Relaxed surfaces of CrMoO4 (C2/m)

Miller indices refer to the conventional cell with roughly a = 12.3 Å, b = 3.8 Å, c = 6.5 Å, beta = 107.5°. A slab's termination, or an adsorbate's site, needn't be the most stable one. Unless it was free, the lattice is the bulk crystal's, which may come from another functional.

A (110) slab with OH added as an adsorbate (8 Cr, 1 H, 8 Mo and 33 O atoms, net moment 1 μB), relaxed in r2SCAN+U with the first 18 atoms held:
50
Lattice="7.7092 0 0 0.1149 10.2669 0 0 0 21.0387" pbc="T T F"
O 4.139 1.808 6.005
O 0.343 6.941 6.005
Cr 5.06 0.268 6.621
O 6.852 1.287 6.594
O 7.37 4.265 6.551
Cr 1.263 5.401 6.621
O 3.055 6.421 6.593
O 3.572 9.399 6.551
O 2.036 3.589 6.696
O 5.946 8.723 6.693
Mo 0.327 2.472 7.145
Mo 4.24 7.606 7.145
Mo 7.482 7.761 7.55
Mo 3.569 2.629 7.55
O 1.847 1.411 7.781
O 5.759 6.545 7.78
O 4.83 3.817 7.883
O 1.033 8.95 7.882
Cr 6.492 4.805 8.215
Cr 2.687 9.932 8.196
O 4.291 0.832 8.322
O 0.503 5.964 8.32
O 7.43 3.147 8.802
O 3.634 8.276 8.774
O 3.164 2.765 9.735
O 7.075 7.9 9.747
O 6.355 5.022 10.201
O 2.493 10.195 10.194
Cr 4.062 1.094 10.333
Cr 0.292 6.245 10.339
O 5.719 2.118 10.634
O 1.957 7.229 10.636
O 4.94 9.648 10.771
O 1.043 4.528 10.864
Mo 7.002 3.27 10.968
Mo 3.235 8.396 10.968
Mo 2.571 3.481 11.351
Mo 6.461 8.543 11.388
O 0.721 2.206 11.493
O 4.779 7.426 11.714
Cr 1.586 0.443 11.876
O 3.807 4.574 11.889
O 3.137 1.661 11.972
O 7.169 6.788 11.988
O 7.642 9.736 11.958
Cr 5.523 5.688 12.207
O 6.498 3.95 12.494
O 2.646 9.217 12.512
O 5.224 6.01 13.974
H 5.762 5.442 14.535

A (110) slab with OH added as an adsorbate (8 Cr, 1 H, 8 Mo and 33 O atoms, net moment 1 μB), relaxed in r2SCAN+U with the first 18 atoms held:
50
Lattice="7.7092 0 0 0.1149 10.2669 0 0 0 21.0387" pbc="T T F"
O 4.139 1.808 6.005
O 0.343 6.941 6.005
Cr 5.06 0.268 6.621
O 6.852 1.287 6.594
O 7.37 4.265 6.551
Cr 1.263 5.401 6.621
O 3.055 6.421 6.593
O 3.572 9.399 6.551
O 2.036 3.589 6.696
O 5.946 8.723 6.693
Mo 0.327 2.472 7.145
Mo 4.24 7.606 7.145
Mo 7.482 7.761 7.55
Mo 3.569 2.629 7.55
O 1.847 1.411 7.781
O 5.759 6.545 7.78
O 4.83 3.817 7.883
O 1.033 8.95 7.882
Cr 6.487 4.794 8.233
Cr 2.695 9.944 8.202
O 4.297 0.826 8.331
O 0.491 5.98 8.343
O 7.434 3.139 8.778
O 3.654 8.29 8.791
O 7.002 8.007 9.7
O 3.14 2.755 9.752
O 6.295 5.095 10.213
O 2.513 10.197 10.205
Cr 0.239 6.214 10.349
Cr 4.088 1.136 10.351
O 1.875 7.227 10.642
O 5.713 2.127 10.657
O 1.003 4.545 10.795
O 5.009 9.67 10.877
Mo 6.972 3.322 11.002
Mo 3.161 8.376 10.955
Mo 6.423 8.528 11.3
Mo 2.513 3.424 11.395
O 4.727 7.421 11.604
O 0.813 2.302 11.798
Cr 1.594 0.5 11.891
O 7.62 9.698 11.865
O 3.191 1.626 11.987
O 3.703 4.561 11.961
O 7.059 6.888 12.02
Cr 5.438 5.635 12.232
O 2.609 9.205 12.496
O 6.48 4.064 12.589
O 5.109 6.093 13.964
H 5.566 5.5 14.571

A (110) slab with OH added as an adsorbate (8 Cr, 1 H, 8 Mo and 33 O atoms, net moment 1 μB), relaxed in r2SCAN+U with the first 18 atoms held:
50
Lattice="7.7092 0 0 0.1149 10.2669 0 0 0 21.0387" pbc="T T F"
O 4.139 1.808 6.005
O 0.343 6.941 6.005
Cr 5.06 0.268 6.621
O 6.852 1.287 6.594
O 7.37 4.265 6.551
Cr 1.263 5.401 6.621
O 3.055 6.421 6.593
O 3.572 9.399 6.551
O 2.036 3.589 6.696
O 5.946 8.723 6.693
Mo 0.327 2.472 7.145
Mo 4.24 7.606 7.145
Mo 7.482 7.761 7.55
Mo 3.569 2.629 7.55
O 1.847 1.411 7.781
O 5.759 6.545 7.78
O 4.83 3.817 7.883
O 1.033 8.95 7.882
Cr 6.5 4.809 8.231
Cr 2.683 9.93 8.204
O 4.284 0.841 8.341
O 0.503 5.965 8.328
O 7.455 3.149 8.794
O 3.631 8.279 8.775
O 3.105 2.868 9.714
O 7.059 7.896 9.751
O 6.328 5.066 10.214
O 2.476 10.223 10.21
Cr 4.065 1.087 10.347
Cr 0.268 6.256 10.356
O 5.671 2.101 10.647
O 1.936 7.236 10.643
O 4.911 9.677 10.777
O 1.109 4.52 10.861
Mo 6.936 3.285 10.958
Mo 3.207 8.406 10.988
Mo 2.493 3.384 11.312
Mo 6.436 8.545 11.389
O 0.793 2.283 11.73
O 4.759 7.458 11.718
Cr 1.538 0.466 11.906
O 7.609 9.758 11.934
O 3.116 1.677 12.009
O 3.663 4.469 11.983
O 7.157 6.81 11.997
Cr 5.545 5.664 12.252
O 2.593 9.216 12.521
O 6.532 4.041 12.56
O 5.197 6.028 13.999
H 5.76 5.506 14.583

A (110) slab with OH added as an adsorbate (8 Cr, 1 H, 8 Mo and 33 O atoms, net moment 1 μB), relaxed in r2SCAN+U with the first 18 atoms held:
50
Lattice="7.7092 0 0 0.1149 10.2669 0 0 0 21.0387" pbc="T T F"
O 4.139 1.808 6.005
O 0.343 6.941 6.005
Cr 5.06 0.268 6.621
O 6.852 1.287 6.594
O 7.37 4.265 6.551
Cr 1.263 5.401 6.621
O 3.055 6.421 6.593
O 3.572 9.399 6.551
O 2.036 3.589 6.696
O 5.946 8.723 6.693
Mo 0.327 2.472 7.145
Mo 4.24 7.606 7.145
Mo 7.482 7.761 7.55
Mo 3.569 2.629 7.55
O 1.847 1.411 7.781
O 5.759 6.545 7.78
O 4.83 3.817 7.883
O 1.033 8.95 7.882
Cr 6.493 4.792 8.231
Cr 2.683 9.952 8.188
O 4.302 0.821 8.318
O 0.497 5.967 8.317
O 7.44 3.134 8.777
O 3.621 8.301 8.808
O 3.177 2.737 9.743
O 7.071 7.889 9.728
O 6.313 5.044 10.212
O 2.554 10.178 10.173
Cr 4.132 1.104 10.329
Cr 0.244 6.203 10.34
O 1.932 7.202 10.601
O 5.764 2.088 10.655
O 1.05 4.496 10.783
Mo 3.251 8.308 10.917
O 4.976 9.633 10.86
Mo 7.021 3.288 10.987
Mo 6.514 8.611 11.343
Mo 2.562 3.41 11.384
O 4.634 7.273 11.404
Cr 1.655 0.507 11.84
O 0.865 2.242 11.789
O 7.767 9.745 11.825
O 3.768 4.522 11.95
O 3.248 1.599 11.978
O 7.115 6.842 11.968
Cr 5.528 5.609 12.172
O 2.69 9.1 12.392
O 6.561 4.051 12.579
O 5.106 6.182 13.858
H 5.701 5.823 14.524

A (110) slab with OH added as an adsorbate (8 Cr, 1 H, 8 Mo and 33 O atoms, net moment 1 μB), relaxed in r2SCAN+U with the first 18 atoms held:
50
Lattice="7.7092 0 0 0.1149 10.2669 0 0 0 21.0387" pbc="T T F"
O 4.139 1.808 6.005
O 0.343 6.941 6.005
Cr 5.06 0.268 6.621
O 6.852 1.287 6.594
O 7.37 4.265 6.551
Cr 1.263 5.401 6.621
O 3.055 6.421 6.593
O 3.572 9.399 6.551
O 2.036 3.589 6.696
O 5.946 8.723 6.693
Mo 0.327 2.472 7.145
Mo 4.24 7.606 7.145
Mo 7.482 7.761 7.55
Mo 3.569 2.629 7.55
O 1.847 1.411 7.781
O 5.759 6.545 7.78
O 4.83 3.817 7.883
O 1.033 8.95 7.882
Cr 6.491 4.806 8.215
Cr 2.688 9.932 8.196
O 4.29 0.831 8.321
O 0.503 5.963 8.32
O 7.429 3.147 8.804
O 3.634 8.276 8.773
O 3.164 2.762 9.733
O 7.078 7.9 9.746
O 6.357 5.023 10.199
O 2.494 10.195 10.194
Cr 4.062 1.093 10.332
Cr 0.293 6.245 10.34
O 5.717 2.114 10.629
O 1.96 7.227 10.638
O 4.942 9.649 10.77
O 1.045 4.527 10.862
Mo 7.003 3.265 10.963
Mo 3.236 8.395 10.969
Mo 2.571 3.483 11.347
Mo 6.463 8.544 11.388
O 0.718 2.201 11.488
O 4.78 7.427 11.715
Cr 1.588 0.443 11.877
O 3.812 4.572 11.882
O 3.137 1.662 11.972
O 7.171 6.787 11.986
O 7.644 9.738 11.956
Cr 5.527 5.686 12.2
O 6.496 3.948 12.487
O 2.648 9.216 12.513
O 5.217 5.993 13.968
H 5.695 5.366 14.522

A (110) slab (8 Cr, 8 Mo and 32 O atoms, net moment 2 μB), relaxed in r2SCAN+U with the first 18 atoms held:
48
Lattice="7.7092 0 0 0.1149 10.2669 0 0 0 21.0387" pbc="T T F"
O 4.139 1.808 6.005
O 0.343 6.941 6.005
Cr 5.06 0.268 6.621
O 6.852 1.287 6.594
O 7.37 4.265 6.551
Cr 1.263 5.401 6.621
O 3.055 6.421 6.593
O 3.572 9.399 6.551
O 2.036 3.589 6.696
O 5.946 8.723 6.693
Mo 0.327 2.472 7.145
Mo 4.24 7.606 7.145
Mo 7.482 7.761 7.55
Mo 3.569 2.629 7.55
O 1.847 1.411 7.781
O 5.759 6.545 7.78
O 4.83 3.817 7.883
O 1.033 8.95 7.882
Cr 6.497 4.789 8.221
Cr 2.682 9.952 8.189
O 4.298 0.824 8.323
O 0.497 5.975 8.322
O 7.443 3.13 8.775
O 3.619 8.293 8.819
O 7.034 7.893 9.722
O 3.177 2.775 9.771
O 6.31 5.035 10.16
O 2.537 10.197 10.172
Cr 4.116 1.125 10.334
Cr 0.198 6.21 10.351
O 5.757 2.084 10.649
O 1.878 7.228 10.618
O 1.026 4.513 10.794
Mo 3.201 8.327 10.93
O 4.943 9.634 10.879
Mo 6.997 3.308 10.985
Mo 6.496 8.646 11.327
Mo 2.525 3.414 11.419
O 4.535 7.287 11.539
Cr 1.633 0.528 11.833
O 0.851 2.274 11.829
O 7.745 9.785 11.807
O 3.235 1.608 11.986
O 7.047 6.892 11.986
O 3.65 4.547 12.125
Cr 5.414 5.607 12.15
O 2.637 9.134 12.408
O 6.494 4.052 12.568

A (110) slab with O added as an adsorbate (8 Cr, 8 Mo and 33 O atoms, net moment 2 μB), relaxed in r2SCAN+U with the first 18 atoms held:
49
Lattice="7.7092 0 0 0.1149 10.2669 0 0 0 21.0387" pbc="T T F"
O 4.139 1.808 6.005
O 0.343 6.941 6.005
Cr 5.06 0.268 6.621
O 6.852 1.287 6.594
O 7.37 4.265 6.551
Cr 1.263 5.401 6.621
O 3.055 6.421 6.593
O 3.572 9.399 6.551
O 2.036 3.589 6.696
O 5.946 8.723 6.693
Mo 0.327 2.472 7.145
Mo 4.24 7.606 7.145
Mo 7.482 7.761 7.55
Mo 3.569 2.629 7.55
O 1.847 1.411 7.781
O 5.759 6.545 7.78
O 4.83 3.817 7.883
O 1.033 8.95 7.882
Cr 6.493 4.796 8.207
Cr 2.688 9.934 8.195
O 4.291 0.832 8.325
O 0.504 5.972 8.321
O 7.417 3.127 8.797
O 3.633 8.276 8.777
O 3.178 2.78 9.76
O 7.071 7.904 9.755
O 6.369 5.035 10.155
O 2.486 10.186 10.199
Cr 4.073 1.111 10.332
Cr 0.284 6.232 10.326
O 1.968 7.215 10.632
O 5.723 2.151 10.663
O 1.006 4.518 10.795
O 4.937 9.634 10.763
Mo 6.971 3.353 10.992
Mo 3.224 8.395 10.971
Mo 2.514 3.426 11.401
Mo 6.458 8.569 11.378
O 0.698 2.267 11.623
O 4.792 7.434 11.819
Cr 1.573 0.456 11.879
O 3.141 1.615 11.977
O 7.186 6.805 12.017
O 7.626 9.759 11.953
O 3.6 4.542 12.106
O 6.423 4.07 12.491
O 2.634 9.216 12.511
Cr 5.608 5.883 12.604
O 5.338 5.972 14.143

A (110) slab with O added as an adsorbate (8 Cr, 8 Mo and 33 O atoms, net moment 2 μB), relaxed in r2SCAN+U with the first 18 atoms held:
49
Lattice="7.7092 0 0 0.1149 10.2669 0 0 0 21.0387" pbc="T T F"
O 4.139 1.808 6.005
O 0.343 6.941 6.005
Cr 5.06 0.268 6.621
O 6.852 1.287 6.594
O 7.37 4.265 6.551
Cr 1.263 5.401 6.621
O 3.055 6.421 6.593
O 3.572 9.399 6.551
O 2.036 3.589 6.696
O 5.946 8.723 6.693
Mo 0.327 2.472 7.145
Mo 4.24 7.606 7.145
Mo 7.482 7.761 7.55
Mo 3.569 2.629 7.55
O 1.847 1.411 7.781
O 5.759 6.545 7.78
O 4.83 3.817 7.883
O 1.033 8.95 7.882
Cr 6.492 4.799 8.212
Cr 2.688 9.94 8.197
O 4.294 0.833 8.329
O 0.5 5.975 8.326
O 7.438 3.129 8.789
O 3.623 8.28 8.782
O 3.165 2.781 9.765
O 7.045 7.888 9.761
O 6.329 5.051 10.147
O 2.49 10.213 10.203
Cr 4.086 1.118 10.347
Cr 0.229 6.216 10.34
O 5.728 2.13 10.683
O 1.883 7.241 10.658
O 1.044 4.534 10.797
O 4.927 9.638 10.811
Mo 3.168 8.394 10.949
Mo 6.98 3.342 10.951
Mo 2.558 3.471 11.388
Mo 6.428 8.568 11.372
O 0.827 2.331 11.737
O 4.723 7.346 11.662
Cr 1.599 0.514 11.893
O 3.782 4.639 11.944
O 7.658 9.724 11.891
O 3.193 1.665 11.988
O 7.039 6.739 12.022
Cr 5.429 5.75 12.428
O 6.417 4.16 12.49
O 2.644 9.233 12.502
O 5.189 5.992 13.937

A (110) slab with O added as an adsorbate (8 Cr, 8 Mo and 33 O atoms, net moment 2 μB), relaxed in r2SCAN+U with the first 18 atoms held:
49
Lattice="7.7092 0 0 0.1149 10.2669 0 0 0 21.0387" pbc="T T F"
O 4.139 1.808 6.005
O 0.343 6.941 6.005
Cr 5.06 0.268 6.621
O 6.852 1.287 6.594
O 7.37 4.265 6.551
Cr 1.263 5.401 6.621
O 3.055 6.421 6.593
O 3.572 9.399 6.551
O 2.036 3.589 6.696
O 5.946 8.723 6.693
Mo 0.327 2.472 7.145
Mo 4.24 7.606 7.145
Mo 7.482 7.761 7.55
Mo 3.569 2.629 7.55
O 1.847 1.411 7.781
O 5.759 6.545 7.78
O 4.83 3.817 7.883
O 1.033 8.95 7.882
Cr 6.494 4.796 8.213
Cr 2.687 9.937 8.193
O 4.291 0.832 8.324
O 0.502 5.971 8.325
O 7.43 3.133 8.794
O 3.629 8.278 8.778
O 3.173 2.781 9.751
O 7.057 7.898 9.752
O 6.358 5.022 10.173
O 2.485 10.201 10.196
Cr 4.074 1.113 10.334
Cr 0.26 6.23 10.339
O 1.931 7.232 10.641
O 5.726 2.134 10.653
O 1.024 4.533 10.826
O 4.933 9.644 10.773
Mo 6.983 3.324 10.994
Mo 3.2 8.402 10.957
Mo 2.548 3.464 11.378
Mo 6.448 8.572 11.373
O 0.737 2.263 11.597
O 4.757 7.424 11.757
Cr 1.585 0.474 11.879
O 7.643 9.749 11.925
O 3.152 1.649 11.975
O 3.717 4.582 11.993
O 7.123 6.787 12.012
O 6.451 4.017 12.495
Cr 5.505 5.832 12.474
O 2.643 9.229 12.506
O 5.265 5.866 14.025

A (110) slab (8 Cr, 8 Mo and 32 O atoms), relaxed in r2SCAN+U with the first 18 atoms held:
48
Lattice="7.7092 0 0 0.1149 10.2669 0 0 0 21.0387" pbc="T T F"
O 4.139 1.808 6.005
O 0.343 6.941 6.005
Cr 5.06 0.268 6.621
O 6.852 1.287 6.594
O 7.37 4.265 6.551
Cr 1.263 5.401 6.621
O 3.055 6.421 6.593
O 3.572 9.399 6.551
O 2.036 3.589 6.696
O 5.946 8.723 6.693
Mo 0.327 2.472 7.145
Mo 4.24 7.606 7.145
Mo 7.482 7.761 7.55
Mo 3.569 2.629 7.55
O 1.847 1.411 7.781
O 5.759 6.545 7.78
O 4.83 3.817 7.883
O 1.033 8.95 7.882
Cr 6.498 4.798 8.203
Cr 2.686 9.931 8.196
O 4.286 0.837 8.326
O 0.505 5.971 8.323
O 7.433 3.135 8.798
O 3.624 8.272 8.776
O 3.167 2.796 9.765
O 7.047 7.909 9.757
O 6.372 5.005 10.151
O 2.475 10.207 10.198
Cr 4.052 1.109 10.332
Cr 0.275 6.259 10.347
O 5.711 2.126 10.635
O 1.958 7.237 10.654
O 4.916 9.646 10.745
O 1.02 4.545 10.865
Mo 6.97 3.31 10.979
Mo 3.216 8.425 10.997
Mo 2.528 3.476 11.381
Mo 6.437 8.557 11.404
O 0.71 2.251 11.542
Cr 1.549 0.468 11.867
O 4.731 7.544 11.939
O 3.118 1.655 11.977
O 3.699 4.605 12.025
O 7.119 6.804 11.993
O 7.596 9.767 11.982
Cr 5.408 5.713 12.206
O 6.431 3.976 12.496
O 2.598 9.25 12.53

A (110) slab with O2H added as an adsorbate (8 Cr, 1 H, 8 Mo and 34 O atoms, net moment 1 μB), relaxed in r2SCAN+U with the first 18 atoms held:
51
Lattice="7.7092 0 0 0.1149 10.2669 0 0 0 21.0387" pbc="T T F"
O 4.139 1.808 6.005
O 0.343 6.941 6.005
Cr 5.06 0.268 6.621
O 6.852 1.287 6.594
O 7.37 4.265 6.551
Cr 1.263 5.401 6.621
O 3.055 6.421 6.593
O 3.572 9.399 6.551
O 2.036 3.589 6.696
O 5.946 8.723 6.693
Mo 0.327 2.472 7.145
Mo 4.24 7.606 7.145
Mo 7.482 7.761 7.55
Mo 3.569 2.629 7.55
O 1.847 1.411 7.781
O 5.759 6.545 7.78
O 4.83 3.817 7.883
O 1.033 8.95 7.882
Cr 6.491 4.806 8.217
Cr 2.687 9.932 8.196
O 4.288 0.831 8.32
O 0.502 5.964 8.322
O 7.433 3.149 8.802
O 3.631 8.276 8.774
O 3.172 2.77 9.745
O 7.074 7.892 9.748
O 6.358 5.019 10.195
O 2.49 10.193 10.195
Cr 4.063 1.092 10.331
Cr 0.287 6.235 10.345
O 5.733 2.084 10.604
O 1.954 7.22 10.637
O 4.937 9.644 10.766
Mo 7.005 3.249 10.95
O 1.043 4.522 10.864
Mo 3.228 8.39 10.962
Mo 2.569 3.477 11.363
Mo 6.456 8.547 11.381
O 0.733 2.203 11.506
O 4.772 7.423 11.715
Cr 1.591 0.442 11.881
O 3.787 4.582 11.926
O 7.642 9.735 11.949
O 3.146 1.655 11.974
O 7.165 6.79 11.999
Cr 5.525 5.691 12.223
O 6.458 3.926 12.452
O 2.646 9.208 12.513
O 5.22 6.08 13.995
O 6.317 5.542 14.747
H 6.869 6.329 14.867

A (110) slab with O2H added as an adsorbate (8 Cr, 1 H, 8 Mo and 34 O atoms, net moment 1 μB), relaxed in r2SCAN+U with the first 18 atoms held:
51
Lattice="7.7092 0 0 0.1149 10.2669 0 0 0 21.0387" pbc="T T F"
O 4.139 1.808 6.005
O 0.343 6.941 6.005
Cr 5.06 0.268 6.621
O 6.852 1.287 6.594
O 7.37 4.265 6.551
Cr 1.263 5.401 6.621
O 3.055 6.421 6.593
O 3.572 9.399 6.551
O 2.036 3.589 6.696
O 5.946 8.723 6.693
Mo 0.327 2.472 7.145
Mo 4.24 7.606 7.145
Mo 7.482 7.761 7.55
Mo 3.569 2.629 7.55
O 1.847 1.411 7.781
O 5.759 6.545 7.78
O 4.83 3.817 7.883
O 1.033 8.95 7.882
Cr 6.49 4.793 8.218
Cr 2.68 9.948 8.186
O 4.299 0.831 8.322
O 0.497 5.957 8.314
O 7.429 3.134 8.802
O 3.614 8.303 8.757
O 7.081 7.906 9.748
O 3.203 2.751 9.765
O 6.345 4.968 10.211
O 2.535 10.201 10.192
Cr 0.271 6.228 10.312
Cr 4.121 1.066 10.353
O 1.901 7.211 10.629
O 5.783 2.08 10.673
O 1.047 4.489 10.832
Mo 3.247 8.321 10.837
O 4.978 9.632 10.837
Mo 7.042 3.256 11.029
O 4.756 7.18 11.095
Mo 2.579 3.433 11.376
Mo 6.494 8.517 11.455
O 0.78 2.193 11.596
Cr 1.684 0.386 11.909
O 3.773 4.568 11.947
O 7.755 9.666 11.921
O 3.204 1.629 11.998
Cr 5.475 5.73 12.042
O 7.154 6.734 11.965
O 6.479 3.972 12.512
O 2.795 9.129 12.476
O 5.395 8.132 13.401
H 4.485 8.503 13.409
O 5.119 6.708 13.643

A (110) slab with O2H added as an adsorbate (8 Cr, 1 H, 8 Mo and 34 O atoms, net moment 1 μB), relaxed in r2SCAN+U with the first 18 atoms held:
51
Lattice="7.7092 0 0 0.1149 10.2669 0 0 0 21.0387" pbc="T T F"
O 4.139 1.808 6.005
O 0.343 6.941 6.005
Cr 5.06 0.268 6.621
O 6.852 1.287 6.594
O 7.37 4.265 6.551
Cr 1.263 5.401 6.621
O 3.055 6.421 6.593
O 3.572 9.399 6.551
O 2.036 3.589 6.696
O 5.946 8.723 6.693
Mo 0.327 2.472 7.145
Mo 4.24 7.606 7.145
Mo 7.482 7.761 7.55
Mo 3.569 2.629 7.55
O 1.847 1.411 7.781
O 5.759 6.545 7.78
O 4.83 3.817 7.883
O 1.033 8.95 7.882
Cr 6.488 4.78 8.234
Cr 2.687 9.96 8.191
O 4.304 0.825 8.33
O 0.491 5.971 8.332
O 7.434 3.124 8.774
O 3.63 8.323 8.776
O 7.054 7.979 9.748
O 3.169 2.738 9.775
O 6.285 5.029 10.215
O 2.565 10.187 10.2
Cr 0.226 6.181 10.335
Cr 4.133 1.114 10.364
O 5.755 2.105 10.686
O 1.856 7.142 10.682
O 1.003 4.488 10.791
Mo 3.167 8.283 10.83
O 5.097 9.675 10.939
Mo 6.999 3.305 11.063
O 4.718 7.22 11.055
Mo 2.53 3.39 11.418
Mo 6.46 8.527 11.373
Cr 1.691 0.442 11.918
O 0.861 2.256 11.854
O 7.746 9.633 11.869
O 3.252 1.605 12.008
O 3.676 4.567 12.01
O 7.072 6.805 11.974
Cr 5.422 5.697 12.053
O 2.81 9.14 12.448
O 6.44 4.11 12.598
H 4.518 8.561 13.333
O 5.415 8.153 13.356
O 5.08 6.755 13.629

A (110) slab with O2H added as an adsorbate (8 Cr, 1 H, 8 Mo and 34 O atoms, net moment 1 μB), relaxed in r2SCAN+U with the first 18 atoms held:
51
Lattice="7.7092 0 0 0.1149 10.2669 0 0 0 21.0387" pbc="T T F"
O 4.139 1.808 6.005
O 0.343 6.941 6.005
Cr 5.06 0.268 6.621
O 6.852 1.287 6.594
O 7.37 4.265 6.551
Cr 1.263 5.401 6.621
O 3.055 6.421 6.593
O 3.572 9.399 6.551
O 2.036 3.589 6.696
O 5.946 8.723 6.693
Mo 0.327 2.472 7.145
Mo 4.24 7.606 7.145
Mo 7.482 7.761 7.55
Mo 3.569 2.629 7.55
O 1.847 1.411 7.781
O 5.759 6.545 7.78
O 4.83 3.817 7.883
O 1.033 8.95 7.882
Cr 6.497 4.797 8.23
Cr 2.678 9.945 8.196
O 4.292 0.84 8.344
O 0.499 5.958 8.323
O 7.458 3.138 8.794
O 3.61 8.302 8.761
O 3.129 2.855 9.736
O 7.067 7.903 9.759
O 6.319 5.015 10.22
O 2.516 10.229 10.207
Cr 0.251 6.25 10.33
Cr 4.113 1.055 10.372
O 1.881 7.22 10.634
O 5.719 2.073 10.68
O 4.951 9.659 10.843
O 1.111 4.487 10.866
Mo 3.223 8.332 10.866
Mo 6.963 3.272 11.01
O 4.731 7.21 11.136
Mo 2.51 3.365 11.328
Mo 6.467 8.515 11.472
O 0.843 2.256 11.783
Cr 1.631 0.416 11.934
O 7.715 9.688 11.916
O 3.173 1.664 12.029
O 3.67 4.477 12.001
O 7.15 6.753 11.978
Cr 5.489 5.699 12.077
O 2.743 9.144 12.488
O 6.483 4.073 12.571
O 5.399 8.131 13.425
H 4.489 8.494 13.428
O 5.136 6.703 13.674

A (110) slab with O2H added as an adsorbate (8 Cr, 1 H, 8 Mo and 34 O atoms, net moment 1 μB), relaxed in r2SCAN+U with the first 18 atoms held:
51
Lattice="7.7092 0 0 0.1149 10.2669 0 0 0 21.0387" pbc="T T F"
O 4.139 1.808 6.005
O 0.343 6.941 6.005
Cr 5.06 0.268 6.621
O 6.852 1.287 6.594
O 7.37 4.265 6.551
Cr 1.263 5.401 6.621
O 3.055 6.421 6.593
O 3.572 9.399 6.551
O 2.036 3.589 6.696
O 5.946 8.723 6.693
Mo 0.327 2.472 7.145
Mo 4.24 7.606 7.145
Mo 7.482 7.761 7.55
Mo 3.569 2.629 7.55
O 1.847 1.411 7.781
O 5.759 6.545 7.78
O 4.83 3.817 7.883
O 1.033 8.95 7.882
Cr 6.492 4.785 8.231
Cr 2.68 9.962 8.186
O 4.309 0.821 8.315
O 0.496 5.963 8.309
O 7.443 3.128 8.777
O 3.607 8.314 8.784
O 3.237 2.721 9.772
O 7.057 7.892 9.761
O 6.332 5.007 10.226
O 2.593 10.185 10.177
Cr 4.199 1.056 10.346
Cr 0.28 6.202 10.304
O 1.915 7.234 10.558
O 5.833 2.059 10.691
O 1.094 4.466 10.769
Mo 3.306 8.272 10.84
O 5.022 9.564 10.841
Mo 7.073 3.278 11.021
O 4.597 7.104 11.166
Mo 2.612 3.381 11.406
Mo 6.591 8.544 11.483
O 0.933 2.221 11.822
Cr 1.735 0.47 11.869
O 0.111 9.717 11.89
O 3.315 1.57 11.999
O 3.789 4.513 12.026
O 7.185 6.754 11.958
Cr 5.559 5.627 12.084
O 2.815 9.043 12.384
O 6.576 4.072 12.594
O 5.5 8.082 13.382
H 4.603 8.461 13.432
O 5.222 6.664 13.68

A (110) slab with OH added as an adsorbate (8 Cr, 1 H, 8 Mo and 33 O atoms, net moment 1 μB), relaxed in r2SCAN+U with the first 18 atoms held:
50
Lattice="7.7092 0 0 0.1149 10.2669 0 0 0 21.0387" pbc="T T F"
O 4.139 1.808 6.005
O 0.343 6.941 6.005
Cr 5.06 0.268 6.621
O 6.852 1.287 6.594
O 7.37 4.265 6.551
Cr 1.263 5.401 6.621
O 3.055 6.421 6.593
O 3.572 9.399 6.551
O 2.036 3.589 6.696
O 5.946 8.723 6.693
Mo 0.327 2.472 7.145
Mo 4.24 7.606 7.145
Mo 7.482 7.761 7.55
Mo 3.569 2.629 7.55
O 1.847 1.411 7.781
O 5.759 6.545 7.78
O 4.83 3.817 7.883
O 1.033 8.95 7.882
Cr 6.489 4.798 8.207
Cr 2.69 9.95 8.194
O 4.307 0.832 8.315
O 0.487 5.97 8.325
O 7.446 3.144 8.774
O 3.631 8.293 8.778
O 3.201 2.753 9.757
O 6.997 7.895 9.785
O 6.296 5.038 10.215
O 2.604 10.227 10.188
Cr 4.177 1.116 10.327
Cr 0.231 6.25 10.342
O 5.824 2.088 10.644
O 1.864 7.232 10.644
O 5.115 9.633 10.744
O 1.048 4.505 10.762
Mo 3.207 8.323 10.861
Mo 7.078 3.277 11.009
Mo 2.576 3.413 11.389
O 4.65 7.241 11.442
Mo 6.487 8.639 11.487
O 0.16 9.703 11.715
O 0.918 2.288 11.848
Cr 1.755 0.478 11.897
Cr 5.505 5.602 11.886
O 3.318 1.644 11.985
O 3.742 4.585 11.992
O 7.072 6.809 12.002
O 6.493 4.09 12.543
O 2.85 9.205 12.464
O 5.807 8.877 13.239
H 4.848 8.851 13.382

A (110) slab with OH added as an adsorbate (8 Cr, 1 H, 8 Mo and 33 O atoms, net moment 1 μB), relaxed in r2SCAN+U with the first 18 atoms held:
50
Lattice="7.7092 0 0 0.1149 10.2669 0 0 0 21.0387" pbc="T T F"
O 4.139 1.808 6.005
O 0.343 6.941 6.005
Cr 5.06 0.268 6.621
O 6.852 1.287 6.594
O 7.37 4.265 6.551
Cr 1.263 5.401 6.621
O 3.055 6.421 6.593
O 3.572 9.399 6.551
O 2.036 3.589 6.696
O 5.946 8.723 6.693
Mo 0.327 2.472 7.145
Mo 4.24 7.606 7.145
Mo 7.482 7.761 7.55
Mo 3.569 2.629 7.55
O 1.847 1.411 7.781
O 5.759 6.545 7.78
O 4.83 3.817 7.883
O 1.033 8.95 7.882
Cr 6.489 4.798 8.207
Cr 2.691 9.951 8.194
O 4.307 0.832 8.316
O 0.487 5.971 8.325
O 7.445 3.143 8.774
O 3.634 8.293 8.779
O 3.202 2.753 9.756
O 6.996 7.893 9.789
O 6.297 5.039 10.215
O 2.604 10.226 10.188
Cr 4.178 1.117 10.328
Cr 0.232 6.251 10.343
O 5.824 2.088 10.645
O 1.869 7.232 10.638
O 5.116 9.636 10.749
O 1.05 4.505 10.762
Mo 3.207 8.325 10.865
Mo 7.079 3.277 11.009
Mo 2.577 3.416 11.388
O 4.652 7.254 11.473
Mo 6.489 8.642 11.491
O 0.16 9.707 11.713
O 0.918 2.29 11.848
Cr 1.755 0.481 11.895
Cr 5.508 5.605 11.887
O 3.318 1.646 11.984
O 3.745 4.587 11.989
O 7.077 6.807 12.003
O 6.492 4.091 12.543
O 2.842 9.206 12.465
O 5.838 8.882 13.253
H 4.89 8.785 13.427
